Relaxed surfaces of LaO (Fm-3m)

Miller indices refer to the conventional cell with roughly a = 5.2 Å. A slab's termination, or an adsorbate's site, needn't be the most stable one. Unless it was free, the lattice is the bulk crystal's, which may come from another functional.

A (100) slab with H added as an adsorbate (HLa6O6), relaxed in r2SCAN with the first 8 atoms held:
13
Lattice="3.6406 3.6406 0 -3.6406 3.6406 0 0 0 20.7886" pbc="T T F"
O -1.82 1.82 6.546
O 1.82 1.82 6.546
La 0 0 6.679
La 0 3.641 6.679
O 0 0 9.144
La -1.82 1.82 9.144
La 1.82 1.82 9.144
O 0 3.641 9.144
O 1.82 2.01 11.605
O 1.82 5.271 11.605
La -3.569 3.641 11.749
La -0.072 3.641 11.749
H -1.82 3.641 13.395

A (100) slab with H added as an adsorbate (HLa6O6), relaxed in r2SCAN with the first 8 atoms held:
13
Lattice="3.6406 3.6406 0 -3.6406 3.6406 0 0 0 20.7886" pbc="T T F"
O -1.82 1.82 6.546
O 1.82 1.82 6.546
La 0 0 6.679
La 0 3.641 6.679
O 0 0 9.144
La -1.82 1.82 9.144
La 1.82 1.82 9.144
O 0 3.641 9.144
O 1.876 1.876 11.568
O 1.767 5.408 11.684
La 0.002 0.002 11.791
La -0.037 3.604 11.751
H 0.7 0.7 13.776
